Relaxed structures from a DFT study of the Σ19 (331)[1-10] symmetric tilt grain boundary in bcc Nb

They can include metastable forms and reference structures, such as a clean host or a free molecule. Learned potentials proposed many of the starting structures, and made any amorphous part.

One form of the boundary (Nb130), relaxed in r2SCAN:
130
Lattice="9.3435 0 0 2.3359 10.1818 0 0 0 24.8655" pbc="T T T"
Nb 10.535 8.571 0.041
Nb 5.834 8.563 0.057
Nb 3.499 6.91 0.447
Nb 8.199 6.936 0.409
Nb 5.832 5.336 0.782
Nb 10.532 5.348 0.765
Nb 3.476 3.743 1.13
Nb 8.212 3.754 1.093
Nb 5.826 2.116 1.54
Nb 1.185 2.111 1.568
Nb 8.187 0.549 1.935
Nb 3.507 0.554 1.963
Nb 3.501 9.159 2.322
Nb 8.188 9.175 2.282
Nb 5.84 7.545 2.576
Nb 10.528 7.488 2.612
Nb 8.208 5.849 3.081
Nb 5.911 4.185 3.29
Nb 3.511 5.731 3.263
Nb 1.129 4.144 3.356
Nb 8.13 2.533 3.725
Nb 3.579 2.599 3.847
Nb 5.838 1.156 4.525
Nb 1.161 1.228 4.611
Nb 3.486 8.224 4.738
Nb 8.214 8.235 4.723
Nb 5.84 9.762 4.652
Nb 10.51 9.754 4.666
Nb 5.922 6.451 4.982
Nb 10.466 6.342 5.1
Nb 8.608 3.911 5.793
Nb 2.363 3.868 5.865
Nb 5.456 3.926 5.935
Nb 3.575 6.354 6.636
Nb 8.074 6.446 6.736
Nb 10.523 8.187 6.996
Nb 5.808 8.27 7.003
Nb 3.507 1.252 7.103
Nb 3.507 9.757 7.076
Nb 8.169 9.756 7.067
Nb 8.174 1.128 7.211
Nb 1.09 2.594 7.868
Nb 5.884 2.531 8.008
Nb 3.553 4.153 8.379
Nb 8.088 4.178 8.414
Nb 10.497 5.702 8.433
Nb 5.814 5.864 8.66
Nb 3.491 7.49 9.124
Nb 8.169 7.544 9.143
Nb 10.513 9.149 9.413
Nb 5.823 9.187 9.44
Nb 1.146 0.544 9.766
Nb 5.846 0.553 9.799
Nb 3.473 2.114 10.166
Nb 8.196 2.113 10.177
Nb 1.165 3.738 10.581
Nb 5.829 3.759 10.641
Nb 3.479 5.343 10.942
Nb 8.187 5.341 10.953
Nb 5.835 6.941 11.321
Nb 10.499 6.906 11.268
Nb 3.489 8.561 11.671
Nb 8.174 8.573 11.683
Nb 3.488 0.006 12.075
Nb 10.509 10.176 12.088
Nb 1.145 1.611 12.474
Nb 5.846 1.619 12.49
Nb 3.48 3.246 12.842
Nb 8.181 3.271 12.88
Nb 1.147 4.834 13.198
Nb 5.847 4.845 13.215
Nb 3.467 6.428 13.526
Nb 8.203 6.439 13.563
Nb 5.853 8.066 13.973
Nb 10.494 8.071 14
Nb 3.493 9.633 14.368
Nb 8.173 9.627 14.396
Nb 3.491 1.007 14.715
Nb 8.178 1.023 14.755
Nb 5.839 2.637 15.009
Nb 1.152 2.694 15.045
Nb 3.471 4.333 15.514
Nb 8.168 4.451 15.695
Nb 5.768 5.997 15.723
Nb 10.551 6.038 15.788
Nb 3.549 7.649 16.158
Nb 8.101 7.583 16.279
Nb 5.841 9.025 16.958
Nb 10.519 8.953 17.044
Nb 1.169 0.428 17.099
Nb 5.839 0.42 17.085
Nb 3.465 1.947 17.156
Nb 8.193 1.958 17.171
Nb 5.757 3.73 17.415
Nb 1.213 3.839 17.533
Nb 3.072 6.271 18.226
Nb 9.317 6.314 18.297
Nb 6.224 6.256 18.368
Nb 8.104 3.828 19.068
Nb 3.605 3.736 19.168
Nb 5.872 1.912 19.436
Nb 1.157 1.995 19.429
Nb 3.511 0.426 19.5
Nb 8.173 0.424 19.509
Nb 8.172 8.93 19.536
Nb 3.505 9.054 19.643
Nb 10.59 7.588 20.301
Nb 5.796 7.651 20.441
Nb 3.592 6.004 20.847
Nb 8.126 6.029 20.811
Nb 1.182 4.48 20.865
Nb 5.865 4.318 21.093
Nb 3.51 2.638 21.576
Nb 8.189 2.692 21.556
Nb 1.167 1.033 21.845
Nb 5.856 0.995 21.872
Nb 5.834 9.629 22.232
Nb 10.533 9.638 22.199
Nb 3.483 8.069 22.61
Nb 8.206 8.068 22.599
Nb 10.514 6.444 23.013
Nb 5.851 6.423 23.073
Nb 3.492 4.841 23.386
Nb 8.2 4.839 23.375
Nb 1.181 3.276 23.701
Nb 5.844 3.241 23.753
Nb 3.505 1.609 24.116
Nb 8.191 1.621 24.104
Nb 1.171 0.006 24.521
Nb 8.191 10.175 24.507

One form of the boundary (Nb134), relaxed in r2SCAN:
134
Lattice="9.3435 0 0 2.3359 10.1818 0 0 0 25.621" pbc="T T T"
Nb 4.625 6.855 0.042
Nb 7.024 5.303 0.098
Nb 9.429 6.827 0.096
Nb 2.362 5.147 0.318
Nb 4.689 3.515 0.765
Nb 9.351 3.453 0.792
Nb 7.003 1.842 1.048
Nb 2.362 1.795 1.076
Nb 4.698 0.257 1.398
Nb 9.339 0.26 1.425
Nb 4.702 8.884 1.825
Nb 9.322 8.884 1.86
Nb 2.36 7.247 2.327
Nb 6.993 7.254 2.262
Nb 4.705 5.648 2.639
Nb 9.328 5.648 2.644
Nb 2.356 4.046 2.94
Nb 7.015 4.08 2.908
Nb 4.695 2.427 3.293
Nb 9.347 2.42 3.296
Nb 2.357 0.792 3.702
Nb 7.009 0.814 3.722
Nb 2.341 9.386 4.14
Nb 7.021 9.381 4.138
Nb 4.701 7.759 4.545
Nb 9.333 7.768 4.559
Nb 2.355 6.14 4.914
Nb 7.012 6.11 4.925
Nb 4.711 4.543 5.209
Nb 9.327 4.533 5.197
Nb 2.368 2.942 5.522
Nb 6.996 2.932 5.58
Nb 4.698 1.302 6.016
Nb 9.331 1.303 5.992
Nb 4.685 9.921 6.416
Nb 9.347 9.935 6.465
Nb 2.345 8.375 6.768
Nb 7.005 8.359 6.805
Nb 9.339 6.727 7.05
Nb 4.693 6.675 7.087
Nb 2.364 5.03 7.535
Nb 9.426 3.359 7.745
Nb 7.022 4.899 7.733
Nb 4.634 3.331 7.801
Nb 2.298 1.726 8.18
Nb 7.087 1.786 8.315
Nb 9.351 0.342 9.001
Nb 4.662 0.417 9.084
Nb 4.67 8.936 9.138
Nb 9.344 8.948 9.129
Nb 2.373 7.414 9.197
Nb 6.988 7.394 9.208
Nb 9.431 5.623 9.442
Nb 4.616 5.507 9.559
Nb 5.846 3.046 10.327
Nb 2.745 3.088 10.259
Nb 8.937 3.108 10.402
Nb 7.075 5.522 11.101
Nb 2.229 5.611 11.21
Nb 4.682 7.356 11.456
Nb 9.307 7.448 11.461
Nb 2.33 8.936 11.526
Nb 7.007 8.944 11.531
Nb 7.011 0.442 11.565
Nb 2.333 0.309 11.673
Nb 4.59 1.782 12.34
Nb 9.394 1.722 12.469
Nb 7.054 3.327 12.853
Nb 2.251 3.355 12.907
Nb 4.656 4.879 12.908
Nb 9.317 5.035 13.129
Nb 2.328 6.729 13.602
Nb 6.99 6.667 13.575
Nb 4.676 8.34 13.859
Nb 9.317 8.387 13.887
Nb 2.34 9.922 14.235
Nb 6.981 9.925 14.209
Nb 6.977 1.298 14.635
Nb 2.357 1.297 14.671
Nb 4.687 2.928 15.073
Nb 9.319 2.935 15.137
Nb 6.974 4.533 15.449
Nb 2.351 4.534 15.454
Nb 4.664 6.102 15.719
Nb 9.323 6.136 15.75
Nb 2.332 7.762 16.106
Nb 6.985 7.755 16.104
Nb 4.67 9.367 16.532
Nb 9.322 9.39 16.512
Nb 4.658 0.801 16.948
Nb 9.338 0.796 16.95
Nb 2.347 2.414 17.369
Nb 6.978 2.422 17.355
Nb 9.324 4.042 17.724
Nb 4.667 4.072 17.736
Nb 2.352 5.649 18.007
Nb 6.968 5.639 18.02
Nb 9.312 7.239 18.332
Nb 4.683 7.25 18.39
Nb 2.348 8.879 18.803
Nb 6.982 8.88 18.826
Nb 6.995 0.261 19.226
Nb 2.333 0.247 19.276
Nb 4.674 1.823 19.616
Nb 9.334 1.807 19.579
Nb 2.34 3.455 19.86
Nb 6.986 3.507 19.897
Nb 9.316 5.152 20.346
Nb 4.657 5.283 20.543
Nb 2.254 6.823 20.556
Nb 7.046 6.851 20.612
Nb 9.382 8.455 20.99
Nb 4.592 8.396 21.126
Nb 2.329 9.84 21.811
Nb 2.335 1.234 21.939
Nb 7.01 1.246 21.948
Nb 7.018 9.765 21.894
Nb 4.691 2.788 22.018
Nb 9.306 2.768 22.007
Nb 2.248 4.559 22.253
Nb 7.063 4.675 22.37
Nb 5.833 7.136 23.137
Nb 8.934 7.094 23.069
Nb 2.742 7.074 23.213
Nb 4.604 4.66 23.912
Nb 9.451 4.571 24.021
Nb 4.673 1.238 24.341
Nb 9.349 1.245 24.337
Nb 2.372 2.734 24.272
Nb 6.998 2.826 24.267
Nb 4.668 9.74 24.375
Nb 9.346 9.873 24.483
Nb 7.09 8.399 25.15
Nb 2.285 8.459 25.28

One form of the boundary (Nb70), relaxed in r2SCAN:
70
Lattice="4.6718 0 0 2.3359 10.1818 0 0 0 26.7988" pbc="T T T"
Nb 2.336 9.215 0.101
Nb 4.672 7.617 0.532
Nb 2.336 6.006 1.08
Nb 4.672 4.446 1.483
Nb 2.336 2.892 1.769
Nb 4.672 1.287 1.897
Nb 4.672 9.76 2.358
Nb 2.336 8.114 2.749
Nb 4.672 6.63 3.191
Nb 2.336 4.957 4.116
Nb 4.672 0.088 4.223
Nb 2.336 1.776 4.214
Nb 4.672 3.346 4.23
Nb 4.672 6.247 5.64
Nb 2.336 7.818 5.701
Nb 4.672 9.424 5.928
Nb 4.672 1.082 6.487
Nb 2.336 2.712 6.687
Nb 4.672 4.172 7.148
Nb 2.336 5.783 7.545
Nb 4.672 7.422 8.08
Nb 2.336 8.989 8.327
Nb 2.336 0.417 8.599
Nb 4.672 2.055 8.982
Nb 2.336 3.638 9.401
Nb 4.672 5.226 9.845
Nb 2.336 6.817 10.293
Nb 4.672 8.453 10.636
Nb 2.336 10.074 10.903
Nb 2.336 1.493 11.224
Nb 4.672 3.101 11.667
Nb 2.336 4.67 12.173
Nb 4.672 6.243 12.553
Nb 2.336 7.85 12.874
Nb 4.672 9.522 13.16
Nb 4.672 0.967 13.5
Nb 2.336 2.565 13.931
Nb 4.672 4.176 14.48
Nb 2.336 5.736 14.882
Nb 4.672 7.29 15.169
Nb 2.336 8.895 15.296
Nb 2.336 0.422 15.757
Nb 4.672 2.068 16.148
Nb 2.336 3.552 16.59
Nb 4.672 5.224 17.515
Nb 2.336 6.836 17.63
Nb 4.672 8.405 17.613
Nb 2.336 10.094 17.622
Nb 2.336 3.935 19.04
Nb 4.672 2.364 19.1
Nb 2.336 0.758 19.327
Nb 2.336 9.1 19.887
Nb 4.672 7.47 20.086
Nb 2.336 6.01 20.548
Nb 4.672 4.398 20.944
Nb 2.336 2.76 21.479
Nb 4.672 1.193 21.726
Nb 4.672 9.765 21.998
Nb 2.336 8.127 22.381
Nb 4.672 6.544 22.801
Nb 2.336 4.955 23.245
Nb 4.672 3.365 23.692
Nb 2.336 1.729 24.035
Nb 4.672 0.108 24.303
Nb 4.672 8.689 24.624
Nb 2.336 7.081 25.066
Nb 4.672 5.512 25.572
Nb 2.336 3.939 25.952
Nb 4.672 2.332 26.274
Nb 2.336 0.66 26.559

One form of the boundary (Nb64), relaxed in r2SCAN:
64
Lattice="4.6718 0 0 2.3359 10.1818 0 0 0 24.4985" pbc="T T T"
Nb 4.487 5.896 0.364
Nb 2.151 4.286 0.787
Nb 4.535 2.702 1.2
Nb 2.248 1.099 1.551
Nb 2.256 9.673 1.893
Nb 4.556 8.043 2.262
Nb 2.153 6.435 2.607
Nb 4.473 4.855 2.985
Nb 2.167 3.216 3.5
Nb 4.575 1.622 3.864
Nb 2.284 0.106 4.201
Nb 2.26 8.685 4.382
Nb 4.538 6.94 4.91
Nb 2.077 5.299 5.284
Nb 4.413 3.772 5.486
Nb 4.672 0.663 6.7
Nb 2.336 2.228 6.7
Nb 2.336 7.634 6.7
Nb 4.672 9.288 6.7
Nb 4.93 3.772 7.915
Nb 2.594 5.299 8.117
Nb 4.806 6.94 8.491
Nb 2.412 8.685 9.018
Nb 2.387 0.106 9.2
Nb 4.768 1.622 9.536
Nb 2.505 3.216 9.901
Nb 4.87 4.855 10.415
Nb 2.519 6.435 10.793
Nb 4.787 8.043 11.138
Nb 2.416 9.673 11.508
Nb 2.423 1.099 11.85
Nb 4.808 2.702 12.201
Nb 2.521 4.286 12.614
Nb 4.857 5.896 13.036
Nb 2.473 7.48 13.449
Nb 4.759 9.083 13.8
Nb 4.752 0.508 14.142
Nb 2.452 2.139 14.512
Nb 4.855 3.747 14.857
Nb 2.534 5.327 15.235
Nb 4.841 6.965 15.749
Nb 2.433 8.56 16.114
Nb 4.723 10.075 16.45
Nb 4.748 1.497 16.632
Nb 2.47 3.242 17.159
Nb 4.93 4.883 17.533
Nb 2.594 6.41 17.735
Nb 2.336 0.894 18.95
Nb 4.672 2.548 18.95
Nb 4.672 7.954 18.95
Nb 2.336 9.519 18.95
Nb 2.077 6.41 20.164
Nb 4.413 4.883 20.366
Nb 2.202 3.242 20.74
Nb 4.595 1.497 21.267
Nb 4.62 10.075 21.449
Nb 2.239 8.56 21.785
Nb 4.503 6.965 22.15
Nb 2.137 5.327 22.664
Nb 4.488 3.747 23.043
Nb 2.22 2.139 23.387
Nb 4.592 0.508 23.757
Nb 4.584 9.083 24.099
Nb 2.199 7.48 24.45

One form of the boundary (Nb66), relaxed in r2SCAN:
66
Lattice="4.6718 0 0 2.3359 10.1818 0 0 0 25.3235" pbc="T T T"
Nb 2.336 9.208 0.323
Nb 4.672 7.592 0.82
Nb 2.336 6.033 1.241
Nb 4.672 4.488 1.56
Nb 2.336 2.892 1.705
Nb 4.672 1.185 2.155
Nb 4.672 9.693 2.503
Nb 2.336 8.208 2.981
Nb 4.672 6.53 3.817
Nb 2.336 1.63 4.019
Nb 4.672 3.332 4.029
Nb 2.336 4.897 4.016
Nb 2.336 7.704 5.408
Nb 4.672 9.324 5.432
Nb 4.672 0.763 5.685
Nb 2.336 2.65 6.284
Nb 4.672 4.268 6.522
Nb 2.336 5.706 7.031
Nb 4.672 7.348 7.34
Nb 2.336 8.986 7.799
Nb 2.336 0.376 8.062
Nb 4.672 1.982 8.391
Nb 2.336 3.6 8.84
Nb 4.672 5.187 9.266
Nb 2.336 6.826 9.658
Nb 4.672 8.46 10.012
Nb 2.336 10.076 10.331
Nb 2.336 1.471 10.706
Nb 4.672 3.057 11.144
Nb 2.336 4.649 11.555
Nb 4.672 6.232 11.928
Nb 2.336 7.886 12.222
Nb 4.672 9.533 12.571
Nb 4.672 0.974 12.985
Nb 2.336 2.59 13.482
Nb 4.672 4.149 13.903
Nb 2.336 5.694 14.222
Nb 4.672 7.29 14.367
Nb 2.336 8.997 14.816
Nb 2.336 0.489 15.165
Nb 4.672 1.974 15.643
Nb 2.336 3.652 16.479
Nb 4.672 5.285 16.677
Nb 2.336 6.85 16.691
Nb 4.672 8.552 16.681
Nb 2.336 0.858 18.094
Nb 4.672 2.478 18.07
Nb 2.336 9.419 18.347
Nb 4.672 7.532 18.946
Nb 2.336 5.914 19.183
Nb 4.672 4.476 19.693
Nb 2.336 2.834 20.001
Nb 4.672 1.196 20.461
Nb 4.672 9.806 20.724
Nb 2.336 8.2 21.052
Nb 4.672 6.582 21.502
Nb 2.336 4.995 21.927
Nb 4.672 3.356 22.32
Nb 2.336 1.721 22.674
Nb 4.672 0.106 22.993
Nb 4.672 8.711 23.368
Nb 2.336 7.125 23.806
Nb 4.672 5.533 24.216
Nb 2.336 3.949 24.589
Nb 4.672 2.296 24.884
Nb 2.336 0.649 25.233

One form of the boundary (Nb66), relaxed in r2SCAN:
66
Lattice="4.6718 0 0 2.3359 10.1818 0 0 0 25.265" pbc="T T T"
Nb 5.684 6.686 0.382
Nb 3.324 5.091 0.751
Nb 1.012 3.496 1.12
Nb 3.392 1.886 1.516
Nb 1.083 0.277 1.902
Nb 5.753 8.878 2.284
Nb 3.383 7.238 2.64
Nb 5.662 5.615 2.992
Nb 3.316 4.028 3.338
Nb 1.015 2.393 3.843
Nb 3.417 0.8 4.211
Nb 3.453 9.47 4.585
Nb 5.765 7.866 4.757
Nb 3.373 6.11 5.284
Nb 5.59 4.458 5.641
Nb 3.256 2.934 5.847
Nb 1.168 1.401 7.067
Nb 5.84 6.782 7.067
Nb 3.504 8.45 7.067
Nb 5.84 10.009 7.067
Nb 3.751 2.934 8.286
Nb 1.418 4.458 8.493
Nb 3.635 6.11 8.849
Nb 5.914 7.866 9.377
Nb 3.554 9.47 9.548
Nb 3.591 0.8 9.923
Nb 1.321 2.393 10.291
Nb 3.692 4.028 10.795
Nb 1.346 5.615 11.141
Nb 3.624 7.238 11.494
Nb 5.926 8.878 11.85
Nb 1.253 0.277 12.232
Nb 3.616 1.886 12.618
Nb 1.324 3.496 13.014
Nb 3.684 5.091 13.383
Nb 5.995 6.686 13.752
Nb 3.616 8.295 14.148
Nb 5.925 9.905 14.534
Nb 1.255 1.304 14.917
Nb 3.624 2.944 15.272
Nb 1.346 4.567 15.625
Nb 3.692 6.154 15.971
Nb 5.993 7.788 16.475
Nb 3.591 9.382 16.844
Nb 3.554 0.712 17.218
Nb 1.243 2.316 17.389
Nb 3.635 4.072 17.917
Nb 1.418 5.724 18.274
Nb 3.751 7.248 18.48
Nb 1.168 0.173 19.699
Nb 3.504 1.731 19.699
Nb 1.168 3.4 19.699
Nb 5.84 8.781 19.699
Nb 3.256 7.248 20.919
Nb 5.59 5.724 21.125
Nb 3.373 4.072 21.482
Nb 1.093 2.316 22.009
Nb 3.453 0.712 22.181
Nb 3.417 9.382 22.555
Nb 5.686 7.788 22.923
Nb 3.316 6.154 23.428
Nb 5.662 4.567 23.774
Nb 3.383 2.944 24.127
Nb 1.081 1.304 24.482
Nb 5.755 9.905 24.865
Nb 3.392 8.295 25.251

The cleaved cell (Nb134), relaxed in r2SCAN:
134
Lattice="9.3435 0 0 2.3359 10.1818 0 0 0 38.621" pbc="T T F"
Nb 2.35 2.676 6.974
Nb 4.607 4.101 7.306
Nb 9.411 4.113 7.316
Nb 2.339 5.681 7.538
Nb 7.007 5.759 7.637
Nb 4.648 7.296 7.921
Nb 9.361 7.29 7.912
Nb 7.032 8.88 8.232
Nb 2.311 8.881 8.261
Nb 7.002 0.259 8.55
Nb 2.345 0.317 8.623
Nb 4.632 1.841 8.95
Nb 9.383 1.855 8.952
Nb 7.005 3.42 9.269
Nb 2.338 3.506 9.433
Nb 4.672 5.08 9.74
Nb 9.343 5.083 9.75
Nb 2.34 6.729 10.099
Nb 7.003 6.704 10.096
Nb 4.669 8.356 10.444
Nb 9.343 8.331 10.454
Nb 2.311 9.936 10.843
Nb 7.033 9.927 10.831
Nb 7.006 1.339 11.214
Nb 2.341 1.349 11.305
Nb 4.705 2.934 11.646
Nb 9.311 2.93 11.657
Nb 2.343 4.533 11.996
Nb 6.99 4.523 12.004
Nb 4.658 6.135 12.321
Nb 9.339 6.136 12.308
Nb 2.334 7.733 12.704
Nb 6.985 7.737 12.684
Nb 4.663 9.344 13.114
Nb 9.326 9.328 13.099
Nb 4.664 0.767 13.528
Nb 9.33 0.751 13.538
Nb 2.333 2.379 13.945
Nb 6.995 2.374 13.929
Nb 4.661 4.041 14.294
Nb 9.338 4.01 14.253
Nb 2.339 5.621 14.591
Nb 6.973 5.62 14.583
Nb 9.33 7.21 14.935
Nb 4.646 7.231 14.981
Nb 2.336 8.837 15.42
Nb 6.97 8.853 15.41
Nb 2.329 0.224 15.834
Nb 6.979 0.225 15.811
Nb 4.645 1.817 16.175
Nb 9.333 1.768 16.152
Nb 6.991 3.434 16.444
Nb 2.327 3.475 16.452
Nb 9.347 5.098 16.894
Nb 4.662 5.253 17.11
Nb 7.065 6.781 17.137
Nb 2.268 6.801 17.185
Nb 9.273 8.424 17.579
Nb 4.724 8.361 17.707
Nb 6.982 9.831 18.381
Nb 2.311 1.202 18.513
Nb 6.988 1.211 18.52
Nb 2.308 9.698 18.493
Nb 9.356 2.697 18.575
Nb 4.638 2.784 18.583
Nb 7.093 4.522 18.834
Nb 2.239 4.601 18.934
Nb 9.706 7.027 19.634
Nb 3.459 7.07 19.708
Nb 6.544 7.047 19.765
Nb 4.705 4.607 20.481
Nb 9.24 4.507 20.599
Nb 2.34 2.746 20.84
Nb 4.654 1.204 20.909
Nb 9.327 1.2 20.918
Nb 6.952 2.73 20.858
Nb 4.657 9.716 20.958
Nb 9.329 9.803 21.041
Nb 2.249 8.352 21.71
Nb 7.047 8.412 21.826
Nb 4.7 6.801 22.218
Nb 9.267 6.772 22.285
Nb 2.315 5.219 22.351
Nb 6.967 5.112 22.528
Nb 9.328 3.429 23.001
Nb 4.639 3.48 22.975
Nb 2.323 1.797 23.254
Nb 6.986 1.786 23.292
Nb 4.659 0.223 23.605
Nb 9.334 0.208 23.57
Nb 4.65 8.84 23.978
Nb 9.351 8.837 23.999
Nb 2.347 7.213 24.432
Nb 6.976 7.197 24.474
Nb 4.642 5.592 24.845
Nb 9.348 5.604 24.847
Nb 2.328 4.02 25.15
Nb 6.985 3.997 25.179
Nb 4.651 2.375 25.527
Nb 9.346 2.383 25.511
Nb 7.006 0.748 25.895
Nb 2.333 0.761 25.886
Nb 2.339 9.33 26.281
Nb 7.001 9.325 26.289
Nb 4.662 7.727 26.703
Nb 9.35 7.734 26.698
Nb 2.336 6.12 27.067
Nb 6.999 6.122 27.081
Nb 4.657 4.537 27.465
Nb 9.347 4.548 27.454
Nb 2.334 2.95 27.807
Nb 7.006 2.95 27.8
Nb 4.673 1.348 28.172
Nb 9.349 1.361 28.159
Nb 4.681 9.932 28.548
Nb 9.363 9.931 28.546
Nb 2.352 8.324 28.921
Nb 7.019 8.321 28.919
Nb 4.669 6.706 29.279
Nb 9.349 6.713 29.271
Nb 2.326 5.082 29.81
Nb 7 5.085 29.806
Nb 4.659 3.448 30.073
Nb 9.336 3.45 30.072
Nb 2.326 1.882 30.403
Nb 7.009 1.901 30.397
Nb 4.696 0.332 30.725
Nb 9.371 0.341 30.735
Nb 4.697 8.865 31.105
Nb 9.371 8.868 31.1
Nb 2.336 7.378 31.455
Nb 7.015 7.376 31.455
Nb 4.651 5.772 31.647
Nb 9.315 5.778 31.645

The cleaved cell (Nb134), relaxed in r2SCAN:
134
Lattice="9.3435 0 0 2.3359 10.1818 0 0 0 38.621" pbc="T T F"
Nb 2.139 2.612 6.806
Nb 9.422 4.083 7.007
Nb 2.424 5.666 7.414
Nb 7.106 5.722 7.43
Nb 9.389 7.247 7.631
Nb 4.707 7.429 7.685
Nb 2.232 8.857 7.987
Nb 7.029 8.858 7.987
Nb 6.921 0.26 8.316
Nb 2.284 0.325 8.357
Nb 4.611 1.875 8.674
Nb 9.313 1.852 8.703
Nb 7.055 3.421 9.026
Nb 2.328 3.49 9.192
Nb 4.78 5.072 9.344
Nb 9.379 5.08 9.499
Nb 2.374 6.707 9.831
Nb 7.032 6.686 9.846
Nb 4.666 8.333 10.193
Nb 9.326 8.309 10.198
Nb 2.282 9.921 10.579
Nb 6.997 9.927 10.58
Nb 6.964 1.324 10.93
Nb 2.34 1.336 11.033
Nb 4.715 2.927 11.325
Nb 9.318 2.931 11.432
Nb 2.387 4.539 11.723
Nb 6.985 4.529 11.724
Nb 4.687 6.122 12.059
Nb 9.341 6.114 12.071
Nb 2.329 7.727 12.424
Nb 6.989 7.728 12.44
Nb 4.648 9.337 12.846
Nb 9.313 9.325 12.843
Nb 9.32 0.741 13.27
Nb 4.659 0.753 13.265
Nb 6.982 2.377 13.645
Nb 2.348 2.368 13.666
Nb 4.667 4.028 14.008
Nb 9.326 4.001 13.997
Nb 2.353 5.616 14.323
Nb 6.975 5.602 14.328
Nb 4.685 7.22 14.705
Nb 9.308 7.201 14.673
Nb 2.336 8.838 15.133
Nb 6.972 8.837 15.168
Nb 6.983 0.223 15.544
Nb 2.32 0.207 15.585
Nb 4.662 1.789 15.907
Nb 9.317 1.779 15.877
Nb 2.334 3.414 16.162
Nb 6.97 3.476 16.201
Nb 9.309 5.102 16.625
Nb 4.655 5.226 16.826
Nb 2.258 6.766 16.859
Nb 7.041 6.796 16.938
Nb 9.379 8.413 17.315
Nb 4.585 8.35 17.441
Nb 2.317 9.792 18.136
Nb 2.316 1.194 18.246
Nb 6.993 9.719 18.2
Nb 6.991 1.203 18.258
Nb 4.673 2.742 18.318
Nb 9.292 2.722 18.307
Nb 2.226 4.506 18.56
Nb 7.052 4.602 18.677
Nb 8.923 7.043 19.385
Nb 5.823 7.065 19.443
Nb 2.738 7.027 19.502
Nb 4.574 4.593 20.216
Nb 9.425 4.514 20.332
Nb 2.35 2.692 20.587
Nb 6.969 2.783 20.582
Nb 4.648 1.199 20.653
Nb 9.322 1.212 20.651
Nb 4.644 9.691 20.666
Nb 9.316 9.837 20.795
Nb 7.065 8.358 21.444
Nb 2.256 8.424 21.558
Nb 4.6 6.805 21.948
Nb 9.397 6.782 22.017
Nb 6.993 5.242 22.06
Nb 2.338 5.107 22.247
Nb 9.332 3.431 22.735
Nb 4.653 3.487 22.708
Nb 2.333 1.777 23.019
Nb 6.975 1.822 22.995
Nb 4.665 0.227 23.331
Nb 9.324 0.228 23.338
Nb 4.672 8.84 23.712
Nb 9.307 8.86 23.745
Nb 2.332 7.216 24.209
Nb 6.971 7.223 24.15
Nb 4.668 5.615 24.562
Nb 9.312 5.619 24.568
Nb 2.333 4.016 24.923
Nb 6.995 4.033 24.865
Nb 4.657 2.396 25.246
Nb 9.347 2.385 25.246
Nb 2.333 0.761 25.638
Nb 6.993 0.779 25.644
Nb 2.324 9.337 26.044
Nb 6.999 9.347 26.023
Nb 4.669 7.734 26.428
Nb 9.324 7.75 26.439
Nb 2.334 6.144 26.816
Nb 6.994 6.143 26.801
Nb 4.649 4.547 27.172
Nb 9.367 4.558 27.168
Nb 7.009 2.957 27.498
Nb 2.338 2.961 27.583
Nb 4.642 1.363 27.914
Nb 9.373 1.356 27.911
Nb 4.677 9.94 28.291
Nb 9.343 9.963 28.302
Nb 2.34 8.32 28.666
Nb 7.01 8.342 28.662
Nb 4.681 6.699 29.044
Nb 9.343 6.71 29.042
Nb 7.011 5.124 29.357
Nb 2.331 5.046 29.527
Nb 4.709 3.459 29.849
Nb 9.299 3.46 29.846
Nb 7.011 1.936 30.141
Nb 2.323 1.878 30.219
Nb 4.647 0.3 30.498
Nb 9.373 0.298 30.515
Nb 4.713 8.906 30.846
Nb 9.334 8.916 30.84
Nb 2.341 7.387 31.143
Nb 7.021 7.301 31.248
Nb 4.744 5.716 31.486
Nb 9.279 5.734 31.489
Nb 7.003 4.3 31.815
